Relaxed structures from a DFT study of AlBr adsorbed on Mo(111)

They can include metastable forms and reference structures, such as a clean host or a free molecule. Learned potentials proposed many of the starting structures, and made any amorphous part.

A slab (AlBrMo84), relaxed in rev-vdW-DF2 with the first 42 atoms held:
86
Lattice="11.7814 0 0 -5.8907 10.203 0 0 0 25" pbc="T T F"
Mo 9.257 0.486 6
Mo 1.683 1.943 6
Mo 5.891 3.401 6
Mo -1.683 4.859 6
Mo 2.525 6.316 6
Mo 6.732 7.774 6
Mo -0.841 9.231 6
Mo 6.732 0.972 6.909
Mo -0.841 2.429 6.909
Mo 3.366 3.887 6.909
Mo 7.574 5.344 6.909
Mo 0 6.802 6.909
Mo 4.208 8.26 6.909
Mo -3.366 9.717 6.909
Mo 0 0 7.818
Mo 4.208 1.458 7.818
Mo 8.415 2.915 7.818
Mo 0.842 4.373 7.818
Mo 5.049 5.83 7.818
Mo -2.525 7.288 7.818
Mo 1.683 8.745 7.818
Mo 9.257 0.486 8.727
Mo 1.683 1.943 8.727
Mo 5.891 3.401 8.727
Mo -1.683 4.859 8.727
Mo 2.525 6.316 8.727
Mo 6.732 7.774 8.727
Mo -0.841 9.231 8.727
Mo 6.732 0.972 9.636
Mo -0.841 2.429 9.636
Mo 3.366 3.887 9.636
Mo 7.574 5.344 9.636
Mo 0 6.802 9.636
Mo 4.208 8.26 9.636
Mo -3.366 9.717 9.636
Mo 0 0 10.545
Mo 4.208 1.458 10.545
Mo 8.415 2.915 10.545
Mo 0.842 4.373 10.545
Mo 5.049 5.83 10.545
Mo -2.525 7.288 10.545
Mo 1.683 8.745 10.545
Mo 9.258 0.486 11.467
Mo 1.676 1.946 11.465
Mo 5.89 3.403 11.452
Mo -1.68 4.86 11.469
Mo 2.524 6.322 11.47
Mo 6.735 7.775 11.47
Mo -0.84 9.222 11.467
Mo 6.731 0.955 12.389
Mo -0.842 2.428 12.401
Mo 3.353 3.884 12.388
Mo 7.578 5.346 12.394
Mo -0.004 6.797 12.404
Mo 4.204 8.255 12.402
Mo -3.366 9.709 12.388
Mo 4.191 1.442 13.244
Mo 8.415 2.911 13.286
Mo 0.856 4.375 13.297
Mo 5.041 5.835 13.287
Mo -2.54 7.276 13.304
Mo 1.671 8.762 13.296
Mo -5.888 10.201 13.287
Mo 5.87 3.376 14.133
Mo 9.26 0.489 14.291
Mo 1.7 1.948 14.275
Mo -1.679 4.85 14.296
Mo 2.518 6.334 14.295
Mo 6.722 7.763 14.298
Mo -0.857 9.245 14.28
Mo -0.811 2.429 15.021
Mo -0.008 6.807 15.023
Mo 4.196 8.287 15.026
Mo -3.361 9.723 15.02
Mo 6.7 1.003 15.054
Mo 3.398 3.869 15.053
Mo 7.557 5.32 15.067
Mo 0.003 0.001 15.737
Mo 1.67 8.758 15.748
Mo 8.428 2.893 15.761
Mo 0.848 4.388 15.75
Mo 5.012 5.845 15.759
Mo -2.526 7.294 15.758
Mo 4.139 1.389 15.869
Al 5.905 3.425 16.761
Br 4.606 1.939 18.398

A slab (AlBrMo84), relaxed in rev-vdW-DF2 with the first 42 atoms held:
86
Lattice="11.7814 0 0 -5.8907 10.203 0 0 0 25" pbc="T T F"
Mo 9.257 0.486 6
Mo 1.683 1.943 6
Mo 5.891 3.401 6
Mo -1.683 4.859 6
Mo 2.525 6.316 6
Mo 6.732 7.774 6
Mo -0.841 9.231 6
Mo 6.732 0.972 6.909
Mo -0.841 2.429 6.909
Mo 3.366 3.887 6.909
Mo 7.574 5.344 6.909
Mo 0 6.802 6.909
Mo 4.208 8.26 6.909
Mo -3.366 9.717 6.909
Mo 0 0 7.818
Mo 4.208 1.458 7.818
Mo 8.415 2.915 7.818
Mo 0.842 4.373 7.818
Mo 5.049 5.83 7.818
Mo -2.525 7.288 7.818
Mo 1.683 8.745 7.818
Mo 9.257 0.486 8.727
Mo 1.683 1.943 8.727
Mo 5.891 3.401 8.727
Mo -1.683 4.859 8.727
Mo 2.525 6.316 8.727
Mo 6.732 7.774 8.727
Mo -0.841 9.231 8.727
Mo 6.732 0.972 9.636
Mo -0.841 2.429 9.636
Mo 3.366 3.887 9.636
Mo 7.574 5.344 9.636
Mo 0 6.802 9.636
Mo 4.208 8.26 9.636
Mo -3.366 9.717 9.636
Mo 0 0 10.545
Mo 4.208 1.458 10.545
Mo 8.415 2.915 10.545
Mo 0.842 4.373 10.545
Mo 5.049 5.83 10.545
Mo -2.525 7.288 10.545
Mo 1.683 8.745 10.545
Mo 9.256 0.491 11.465
Mo 1.682 1.946 11.454
Mo 5.896 3.401 11.472
Mo -1.685 4.863 11.474
Mo 2.522 6.314 11.465
Mo 6.735 7.77 11.469
Mo -0.844 9.232 11.468
Mo 6.731 0.974 12.399
Mo -0.853 2.433 12.392
Mo 3.373 3.882 12.372
Mo 7.571 5.341 12.406
Mo -0.008 6.794 12.39
Mo 4.213 8.256 12.381
Mo -3.362 9.704 12.386
Mo 4.207 1.464 13.299
Mo 8.436 2.923 13.314
Mo 0.844 4.375 13.312
Mo 5.037 5.807 13.296
Mo -2.532 7.293 13.307
Mo 1.677 8.752 13.284
Mo 5.875 10.196 13.287
Mo 1.668 1.943 14.109
Mo 2.522 6.319 14.192
Mo 9.24 0.495 14.27
Mo 5.891 3.406 14.284
Mo -1.668 4.856 14.295
Mo 6.724 7.756 14.274
Mo -0.85 9.228 14.283
Mo 6.752 0.973 15.024
Mo 7.558 5.349 15.037
Mo 0.005 6.814 15.019
Mo 4.186 8.229 14.999
Mo -0.807 2.426 15.085
Mo 3.359 3.838 15.104
Mo -3.388 9.728 15.059
Mo 1.671 8.744 15.737
Mo 4.23 1.411 15.782
Mo 8.418 2.92 15.768
Mo 0.857 4.435 15.825
Mo 5.012 5.862 15.796
Mo -2.536 7.273 15.763
Mo 5.839 10.149 15.773
Al 1.647 1.844 16.715
Br 3.155 5.026 17.561

A slab (AlBrMo84), relaxed in rev-vdW-DF2 with the first 42 atoms held:
86
Lattice="11.7814 0 0 -5.8907 10.203 0 0 0 25" pbc="T T F"
Mo 9.257 0.486 6
Mo 1.683 1.943 6
Mo 5.891 3.401 6
Mo -1.683 4.859 6
Mo 2.525 6.316 6
Mo 6.732 7.774 6
Mo -0.841 9.231 6
Mo 6.732 0.972 6.909
Mo -0.841 2.429 6.909
Mo 3.366 3.887 6.909
Mo 7.574 5.344 6.909
Mo 0 6.802 6.909
Mo 4.208 8.26 6.909
Mo -3.366 9.717 6.909
Mo 0 0 7.818
Mo 4.208 1.458 7.818
Mo 8.415 2.915 7.818
Mo 0.842 4.373 7.818
Mo 5.049 5.83 7.818
Mo -2.525 7.288 7.818
Mo 1.683 8.745 7.818
Mo 9.257 0.486 8.727
Mo 1.683 1.943 8.727
Mo 5.891 3.401 8.727
Mo -1.683 4.859 8.727
Mo 2.525 6.316 8.727
Mo 6.732 7.774 8.727
Mo -0.841 9.231 8.727
Mo 6.732 0.972 9.636
Mo -0.841 2.429 9.636
Mo 3.366 3.887 9.636
Mo 7.574 5.344 9.636
Mo 0 6.802 9.636
Mo 4.208 8.26 9.636
Mo -3.366 9.717 9.636
Mo 0 0 10.545
Mo 4.208 1.458 10.545
Mo 8.415 2.915 10.545
Mo 0.842 4.373 10.545
Mo 5.049 5.83 10.545
Mo -2.525 7.288 10.545
Mo 1.683 8.745 10.545
Mo 9.262 0.484 11.468
Mo 1.676 1.949 11.466
Mo 5.896 3.405 11.465
Mo -1.682 4.856 11.47
Mo 2.523 6.313 11.47
Mo 6.732 7.774 11.467
Mo -0.841 9.23 11.453
Mo 6.738 0.977 12.387
Mo -0.843 2.428 12.403
Mo 3.36 3.883 12.39
Mo 7.574 5.339 12.402
Mo 0.001 6.79 12.393
Mo 4.208 8.256 12.402
Mo -3.379 9.72 12.388
Mo 4.198 1.473 13.25
Mo 8.405 2.898 13.296
Mo 0.832 4.384 13.306
Mo 5.039 5.822 13.286
Mo -2.533 7.286 13.285
Mo 1.685 8.744 13.284
Mo -5.875 10.201 13.297
Mo -0.855 9.254 14.134
Mo 9.27 0.473 14.292
Mo 1.694 1.946 14.277
Mo 5.875 3.378 14.274
Mo -1.697 4.853 14.3
Mo 2.512 6.321 14.302
Mo 6.725 7.765 14.289
Mo -0.839 2.422 15.024
Mo 3.362 3.872 15.023
Mo 7.551 5.311 15.018
Mo 4.231 8.246 15.023
Mo 6.7 0.942 15.052
Mo -0.017 6.82 15.069
Mo -3.329 9.72 15.056
Mo 8.41 2.893 15.747
Mo 5.039 5.814 15.737
Mo -5.885 10.195 15.75
Mo 0.829 4.357 15.76
Mo -2.562 7.277 15.762
Mo 1.705 8.756 15.762
Mo 4.165 1.536 15.865
Al -0.833 9.184 16.763
Br 4.433 0.841 18.394
